Relaxed structures: β-Al0.75In0.25GaO3/β-Al1.5Ga0.5O3 on β-AlGaO3(−201)

Each layer is strained to the substrate's lattice, and an alloy is one ordered cell. In a superlattice, the layers' middles were held while the interfaces relaxed.

A superlattice of the two layers (Al27Ga18In3O72), relaxed in r2SCAN:
120
Lattice="14.4621 0 0 0 2.974 0 5.9052 0 27.8828" pbc="T T T"
In 4.935 0 0.045
Al 9.647 0 0.015
Al 2.154 1.487 0.062
O 12.795 0 1.006
O 10.564 1.487 0.955
O 3.05 0 1.101
O 8.223 0 1.229
O 0.788 1.487 1.292
O 5.635 1.487 1.299
Ga 14.403 0 1.903
Ga 7.35 1.487 1.859
Ga 10.858 1.487 2.793
Ga 3.361 0 2.946
O 9.977 0 3.379
O 2.489 1.487 3.553
O 7.259 1.487 3.702
O 12.419 1.487 3.722
O 4.951 0 3.84
O 14.654 0 3.752
Al 13.014 0 4.734
Al 1.106 1.487 4.721
In 8.393 0 4.758
Al 5.584 1.487 4.789
O 13.921 1.487 5.682
O 1.702 0 5.768
O 6.481 0 5.813
O 11.602 0 5.943
O 4.197 1.487 6.013
O 9.05 1.487 6.032
Ga 3.341 0 6.622
Ga 10.759 1.487 6.605
Ga 14.258 1.487 7.515
Ga 6.768 0 7.665
O 13.374 0 8.113
O 5.901 1.487 8.29
O 10.669 1.487 8.449
O 3.598 0 8.488
O 15.809 1.487 8.474
O 8.354 0 8.583
In 11.82 0 9.525
Al 16.42 0 9.468
Al 4.526 1.487 9.502
Al 8.989 1.487 9.527
O 5.135 0 10.496
O 2.859 1.487 10.484
O 9.908 0 10.559
O 15.007 0 10.688
O 7.621 1.487 10.766
O 12.489 1.487 10.804
Ga 6.757 0 11.362
Ga 14.2 1.487 11.4
Ga 10.208 0 12.411
Ga 3.018 1.487 12.365
O 16.566 0 12.974
O 9.323 1.487 13.01
O 6.969 0 13.234
O 4.653 1.487 13.206
O 11.834 0 13.298
O 14.222 1.487 13.263
Al 5.317 0 14.179
Al 15.151 0 14.23
Al 7.939 1.487 14.226
Al 12.497 1.487 14.229
O 8.63 0 15.185
O 13.479 0 15.237
O 6.255 1.487 15.181
O 15.818 1.487 15.181
O 3.898 0 15.382
O 11.048 1.487 15.442
Al 10.228 0 15.949
Ga 17.465 1.487 15.969
Al 13.606 0 17.038
Ga 6.379 1.487 17.043
O 5.473 0 17.636
O 12.797 1.487 17.563
O 10.385 0 17.761
O 8.045 1.487 17.813
O 17.55 1.487 17.842
O 15.182 0 17.853
Al 8.727 0 18.747
Al 4.035 0 18.829
Al 11.357 1.487 18.778
Al 15.867 1.487 18.799
O 12.04 0 19.727
O 9.674 1.487 19.741
O 16.838 0 19.818
O 4.706 1.487 19.778
O 7.286 0 19.951
O 14.431 1.487 20.013
Al 13.618 0 20.522
Ga 6.376 1.487 20.528
Al 16.988 0 21.614
Ga 9.767 1.487 21.608
O 16.174 1.487 22.122
O 8.857 0 22.185
O 13.767 0 22.318
O 18.566 0 22.409
O 6.47 1.487 22.394
O 11.437 1.487 22.357
Al 12.108 0 23.307
Al 14.731 1.487 23.29
Al 7.397 0 23.358
Al 19.248 1.487 23.358
O 13.067 1.487 24.238
O 15.401 0 24.284
O 8.06 1.487 24.302
O 5.738 0 24.366
O 10.676 0 24.513
O 17.797 1.487 24.555
Ga 9.726 1.487 25.024
Al 16.99 0 25.075
Ga 13.345 1.487 26.063
Al 5.868 0 26.165
O 12.474 0 26.638
O 19.531 1.487 26.688
O 17.189 0 26.868
O 9.685 1.487 26.872
O 14.937 1.487 26.923
O 7.405 0 26.993
Al 18.11 1.487 27.863
